Relaxed structures from a DFT study of CH2NH2 adsorbed on Mo/Si-terminated tetragonal MoSi2(110)

They can include metastable forms and reference structures, such as a clean host or a free molecule. Learned potentials proposed many of the starting structures, and made any amorphous part.

A slab (CH4Mo28NSi56), relaxed in rev-vdW-DF2 with the first 42 atoms held:
90
Lattice="12.0174 0 0 -6.0044 10.4182 0 0 0 22.5" pbc="T T F"
Si 10.746 0.245 6
Mo 8.155 0.744 6
Si 5.564 1.243 6
Si 3.021 1.733 6
Mo 0.43 2.232 6
Si 9.857 2.732 6
Si 7.314 3.222 6
Mo 4.723 3.721 6
Si 2.132 4.22 6
Si -0.411 4.71 6
Mo -3.002 5.209 6
Si 6.424 5.708 6
Si 3.881 6.198 6
Mo 1.29 6.697 6
Si -1.301 7.197 6
Si -3.844 7.686 6
Mo 5.583 8.186 6
Si 2.992 8.685 6
Si 0.449 9.175 6
Mo -2.142 9.674 6
Si -4.733 10.173 6
Mo 0 0 8.274
Si 9.426 0.499 8.274
Si 6.884 0.989 8.274
Mo 4.293 1.488 8.274
Si 1.702 1.988 8.274
Si -0.841 2.477 8.274
Mo 8.585 2.977 8.274
Si 5.994 3.476 8.274
Si 3.451 3.966 8.274
Mo 0.86 4.465 8.274
Si -1.731 4.964 8.274
Si 7.744 5.454 8.274
Mo 5.153 5.953 8.274
Si 2.562 6.452 8.274
Si 0.019 6.942 8.274
Mo -2.572 7.441 8.274
Si 6.854 7.941 8.274
Si 4.312 8.431 8.274
Mo 1.721 8.93 8.274
Si -0.871 9.429 8.274
Si -3.413 9.919 8.274
Mo 8.156 0.742 10.521
Mo 0.432 2.224 10.507
Mo 4.73 3.719 10.506
Mo -2.999 5.209 10.523
Mo 1.294 6.706 10.542
Mo 5.584 8.182 10.514
Mo -2.145 9.678 10.512
Si 10.743 0.244 10.568
Si 5.569 1.242 10.563
Si 3.02 1.735 10.567
Si 9.863 2.735 10.559
Si 7.316 3.226 10.563
Si 2.131 4.212 10.557
Si -0.407 4.717 10.58
Si 6.427 5.706 10.569
Si 3.878 6.197 10.565
Si -1.297 7.2 10.588
Si -3.85 7.686 10.561
Si 2.993 8.688 10.58
Si 0.46 9.172 10.586
Si -4.733 10.17 10.569
Mo 12.013 -0.001 12.718
Mo 4.297 1.488 12.715
Mo 8.596 2.984 12.709
Mo 0.872 4.431 12.711
Mo 5.14 5.938 12.718
Mo -2.604 7.453 12.709
Si 9.4 0.511 12.818
Si 6.904 1.02 12.818
Si 1.677 1.967 12.816
Si -0.822 2.471 12.805
Si 5.976 3.474 12.812
Si 3.472 3.952 12.796
Si -1.737 4.983 12.841
Si 7.763 5.453 12.824
Si 2.537 6.403 12.801
Si 6.815 7.937 12.836
Si 4.342 8.423 12.816
Mo 1.722 8.973 12.796
Si -0.905 9.407 12.772
Si -3.392 9.925 12.824
Si -0.031 6.857 13.148
C 0.249 7.365 15.027
N 1.342 8.399 14.992
H -0.666 7.835 15.422
H 2.205 8.018 15.389
H 1.094 9.219 15.555
H 0.523 6.527 15.686

A slab (CH4Mo28NSi56), relaxed in rev-vdW-DF2 with the first 42 atoms held:
90
Lattice="12.0174 0 0 -6.0044 10.4182 0 0 0 22.5" pbc="T T F"
Si 10.746 0.245 6
Mo 8.155 0.744 6
Si 5.564 1.243 6
Si 3.021 1.733 6
Mo 0.43 2.232 6
Si 9.857 2.732 6
Si 7.314 3.222 6
Mo 4.723 3.721 6
Si 2.132 4.22 6
Si -0.411 4.71 6
Mo -3.002 5.209 6
Si 6.424 5.708 6
Si 3.881 6.198 6
Mo 1.29 6.697 6
Si -1.301 7.197 6
Si -3.844 7.686 6
Mo 5.583 8.186 6
Si 2.992 8.685 6
Si 0.449 9.175 6
Mo -2.142 9.674 6
Si -4.733 10.173 6
Mo 0 0 8.274
Si 9.426 0.499 8.274
Si 6.884 0.989 8.274
Mo 4.293 1.488 8.274
Si 1.702 1.988 8.274
Si -0.841 2.477 8.274
Mo 8.585 2.977 8.274
Si 5.994 3.476 8.274
Si 3.451 3.966 8.274
Mo 0.86 4.465 8.274
Si -1.731 4.964 8.274
Si 7.744 5.454 8.274
Mo 5.153 5.953 8.274
Si 2.562 6.452 8.274
Si 0.019 6.942 8.274
Mo -2.572 7.441 8.274
Si 6.854 7.941 8.274
Si 4.312 8.431 8.274
Mo 1.721 8.93 8.274
Si -0.871 9.429 8.274
Si -3.413 9.919 8.274
Mo 8.15 0.735 10.529
Mo 0.434 2.235 10.508
Mo 4.727 3.715 10.51
Mo -2.994 5.209 10.511
Mo 1.289 6.708 10.528
Mo 5.599 8.182 10.514
Mo -2.141 9.674 10.51
Si 10.755 0.23 10.569
Si 5.566 1.241 10.57
Si 3.02 1.73 10.568
Si 9.862 2.731 10.56
Si 7.314 3.224 10.569
Si 2.137 4.22 10.559
Si -0.409 4.71 10.562
Si 6.427 5.706 10.565
Si 3.894 6.21 10.57
Si -1.302 7.197 10.572
Si -3.849 7.687 10.574
Si 3.002 8.683 10.625
Si 0.44 9.177 10.559
Si -4.731 10.173 10.569
Mo 0.009 0.023 12.72
Mo 4.295 1.484 12.72
Mo 8.595 2.977 12.713
Mo 0.868 4.466 12.709
Mo 5.157 5.933 12.716
Mo -2.578 7.438 12.726
Si 9.435 0.486 12.777
Si 6.914 1.021 12.826
Si 1.681 1.988 12.814
Si -0.822 2.489 12.806
Si 5.972 3.474 12.825
Si 3.468 3.959 12.806
Si -1.746 4.969 12.814
Si 7.766 5.451 12.799
Si 2.573 6.455 12.779
Si 0.032 6.916 12.828
Mo 1.701 8.931 12.786
Si -0.891 9.424 12.81
Si -3.384 9.911 12.817
Si 6.779 7.956 12.867
Si 4.376 8.419 13.276
N 2.231 8.851 15.02
C 3.701 8.533 15.117
H 1.669 8.142 15.499
H 2.021 9.751 15.46
H 3.834 7.574 15.642
H 4.216 9.316 15.697

A slab (CH4Mo28NSi56), relaxed in rev-vdW-DF2 with the first 42 atoms held:
90
Lattice="12.0174 0 0 -6.0044 10.4182 0 0 0 22.5" pbc="T T F"
Si 10.746 0.245 6
Mo 8.155 0.744 6
Si 5.564 1.243 6
Si 3.021 1.733 6
Mo 0.43 2.232 6
Si 9.857 2.732 6
Si 7.314 3.222 6
Mo 4.723 3.721 6
Si 2.132 4.22 6
Si -0.411 4.71 6
Mo -3.002 5.209 6
Si 6.424 5.708 6
Si 3.881 6.198 6
Mo 1.29 6.697 6
Si -1.301 7.197 6
Si -3.844 7.686 6
Mo 5.583 8.186 6
Si 2.992 8.685 6
Si 0.449 9.175 6
Mo -2.142 9.674 6
Si -4.733 10.173 6
Mo 0 0 8.274
Si 9.426 0.499 8.274
Si 6.884 0.989 8.274
Mo 4.293 1.488 8.274
Si 1.702 1.988 8.274
Si -0.841 2.477 8.274
Mo 8.585 2.977 8.274
Si 5.994 3.476 8.274
Si 3.451 3.966 8.274
Mo 0.86 4.465 8.274
Si -1.731 4.964 8.274
Si 7.744 5.454 8.274
Mo 5.153 5.953 8.274
Si 2.562 6.452 8.274
Si 0.019 6.942 8.274
Mo -2.572 7.441 8.274
Si 6.854 7.941 8.274
Si 4.312 8.431 8.274
Mo 1.721 8.93 8.274
Si -0.871 9.429 8.274
Si -3.413 9.919 8.274
Mo 8.155 0.743 10.505
Mo 0.429 2.23 10.51
Mo 4.727 3.731 10.523
Mo 9.01 5.212 10.534
Mo 1.294 6.695 10.534
Mo 5.579 8.181 10.516
Mo -2.141 9.677 10.51
Si 10.745 0.248 10.562
Si 5.566 1.241 10.561
Si 3.02 1.734 10.563
Si 9.858 2.73 10.565
Si 7.317 3.221 10.558
Si 2.128 4.22 10.558
Si -0.415 4.707 10.578
Si 6.414 5.709 10.608
Si 3.891 6.199 10.607
Si -1.297 7.198 10.579
Si -3.838 7.687 10.552
Si 2.989 8.684 10.557
Si 0.447 9.176 10.566
Si -4.731 10.176 10.563
Mo 4.3 1.51 12.71
Mo 8.586 2.959 12.711
Mo 0.863 4.439 12.72
Mo -2.579 7.466 12.72
Mo 1.721 8.943 12.712
Mo 6.006 10.392 12.714
Si 9.394 0.504 12.818
Si 6.915 0.982 12.819
Si 1.662 1.973 12.83
Si -0.81 2.468 12.821
Si 6.003 3.412 12.789
Si 3.43 3.913 12.782
Si 6.883 7.995 12.752
Si 4.302 8.49 12.779
Si -0.9 9.435 12.819
Si -3.373 9.934 12.83
Si -1.771 4.972 12.869
Si 7.791 5.438 12.862
Mo 5.148 5.933 12.899
Si 2.511 6.455 12.861
Si 0.057 6.93 12.868
C 4.897 5.167 14.99
N 5.354 6.523 15.045
H 5.61 4.441 15.396
H 3.887 5.025 15.389
H 6.303 6.683 15.395
H 4.707 7.228 15.406

A slab (CH4Mo28NSi56), relaxed in rev-vdW-DF2 with the first 42 atoms held:
90
Lattice="12.0174 0 0 -6.0044 10.4182 0 0 0 22.5" pbc="T T F"
Si 10.746 0.245 6
Mo 8.155 0.744 6
Si 5.564 1.243 6
Si 3.021 1.733 6
Mo 0.43 2.232 6
Si 9.857 2.732 6
Si 7.314 3.222 6
Mo 4.723 3.721 6
Si 2.132 4.22 6
Si -0.411 4.71 6
Mo -3.002 5.209 6
Si 6.424 5.708 6
Si 3.881 6.198 6
Mo 1.29 6.697 6
Si -1.301 7.197 6
Si -3.844 7.686 6
Mo 5.583 8.186 6
Si 2.992 8.685 6
Si 0.449 9.175 6
Mo -2.142 9.674 6
Si -4.733 10.173 6
Mo 0 0 8.274
Si 9.426 0.499 8.274
Si 6.884 0.989 8.274
Mo 4.293 1.488 8.274
Si 1.702 1.988 8.274
Si -0.841 2.477 8.274
Mo 8.585 2.977 8.274
Si 5.994 3.476 8.274
Si 3.451 3.966 8.274
Mo 0.86 4.465 8.274
Si -1.731 4.964 8.274
Si 7.744 5.454 8.274
Mo 5.153 5.953 8.274
Si 2.562 6.452 8.274
Si 0.019 6.942 8.274
Mo -2.572 7.441 8.274
Si 6.854 7.941 8.274
Si 4.312 8.431 8.274
Mo 1.721 8.93 8.274
Si -0.871 9.429 8.274
Si -3.413 9.919 8.274
Mo 8.156 0.741 10.521
Mo 0.432 2.225 10.507
Mo 4.729 3.719 10.506
Mo -2.999 5.209 10.523
Mo 1.294 6.706 10.541
Mo 5.584 8.182 10.514
Mo -2.145 9.678 10.512
Si 10.743 0.244 10.568
Si 5.568 1.242 10.563
Si 3.02 1.735 10.567
Si 9.863 2.735 10.559
Si 7.316 3.226 10.563
Si 2.131 4.212 10.557
Si -0.407 4.717 10.58
Si 6.427 5.706 10.569
Si 3.877 6.197 10.565
Si -1.297 7.2 10.588
Si -3.851 7.686 10.561
Si 2.993 8.688 10.58
Si 0.459 9.172 10.586
Si -4.733 10.17 10.569
Mo 12.013 -0.001 12.718
Mo 4.297 1.488 12.716
Mo 8.595 2.985 12.709
Mo 0.872 4.431 12.711
Mo 5.14 5.939 12.718
Mo -2.605 7.452 12.71
Si 9.399 0.511 12.819
Si 6.904 1.02 12.818
Si 1.677 1.967 12.816
Si -0.822 2.471 12.805
Si 5.976 3.474 12.812
Si 3.471 3.952 12.796
Si -1.737 4.983 12.841
Si 7.762 5.453 12.824
Si 2.536 6.404 12.802
Si 6.815 7.937 12.836
Si 4.341 8.423 12.816
Mo 1.721 8.973 12.796
Si -0.906 9.406 12.771
Si -3.392 9.925 12.823
Si -0.031 6.858 13.15
C 0.251 7.365 15.029
N 1.338 8.406 14.992
H -0.665 7.827 15.43
H 2.202 8.034 15.395
H 1.083 9.226 15.55
H 0.534 6.527 15.685

A slab (CH4Mo28NSi56), relaxed in rev-vdW-DF2 with the first 42 atoms held:
90
Lattice="12.0174 0 0 -6.0044 10.4182 0 0 0 22.5" pbc="T T F"
Si 10.746 0.245 6
Mo 8.155 0.744 6
Si 5.564 1.243 6
Si 3.021 1.733 6
Mo 0.43 2.232 6
Si 9.857 2.732 6
Si 7.314 3.222 6
Mo 4.723 3.721 6
Si 2.132 4.22 6
Si -0.411 4.71 6
Mo -3.002 5.209 6
Si 6.424 5.708 6
Si 3.881 6.198 6
Mo 1.29 6.697 6
Si -1.301 7.197 6
Si -3.844 7.686 6
Mo 5.583 8.186 6
Si 2.992 8.685 6
Si 0.449 9.175 6
Mo -2.142 9.674 6
Si -4.733 10.173 6
Mo 0 0 8.274
Si 9.426 0.499 8.274
Si 6.884 0.989 8.274
Mo 4.293 1.488 8.274
Si 1.702 1.988 8.274
Si -0.841 2.477 8.274
Mo 8.585 2.977 8.274
Si 5.994 3.476 8.274
Si 3.451 3.966 8.274
Mo 0.86 4.465 8.274
Si -1.731 4.964 8.274
Si 7.744 5.454 8.274
Mo 5.153 5.953 8.274
Si 2.562 6.452 8.274
Si 0.019 6.942 8.274
Mo -2.572 7.441 8.274
Si 6.854 7.941 8.274
Si 4.312 8.431 8.274
Mo 1.721 8.93 8.274
Si -0.871 9.429 8.274
Si -3.413 9.919 8.274
Mo 8.153 0.741 10.51
Mo 0.434 2.242 10.522
Mo 4.717 3.724 10.535
Mo -2.998 5.206 10.534
Mo 1.288 6.694 10.515
Mo 5.585 8.189 10.51
Mo -2.142 9.673 10.505
Si 10.744 0.244 10.563
Si 5.565 1.242 10.566
Si 3.023 1.733 10.557
Si 9.851 2.731 10.558
Si 7.308 3.219 10.577
Si 2.122 4.223 10.609
Si -0.402 4.708 10.608
Si 6.429 5.71 10.578
Si 3.887 6.199 10.555
Si -1.304 7.195 10.555
Si -3.845 7.687 10.567
Si 2.994 8.688 10.563
Si 0.448 9.178 10.562
Si -4.731 10.171 10.56
Mo 0.007 0.022 12.71
Mo 4.289 1.472 12.713
Mo 8.583 2.947 12.719
Mo 5.151 5.98 12.719
Mo -2.566 7.453 12.713
Mo 1.713 8.902 12.713
Si 9.385 0.485 12.831
Si 6.911 0.976 12.82
Si 1.707 1.927 12.788
Si -0.869 2.421 12.78
Si 2.591 6.505 12.759
Si 0.011 7.001 12.769
Si 6.827 7.949 12.819
Si 4.354 8.444 12.83
Si -0.902 9.438 12.818
Si -3.383 9.908 12.818
Si 5.952 3.488 12.87
Si 3.498 3.953 12.866
Mo 0.855 4.444 12.899
Si -1.781 4.962 12.864
Si 7.784 5.438 12.869
C 0.692 3.649 14.987
N 0.974 5.052 15.047
H 1.491 3.019 15.391
H -0.292 3.379 15.388
H 1.891 5.332 15.407
H 0.238 5.667 15.404
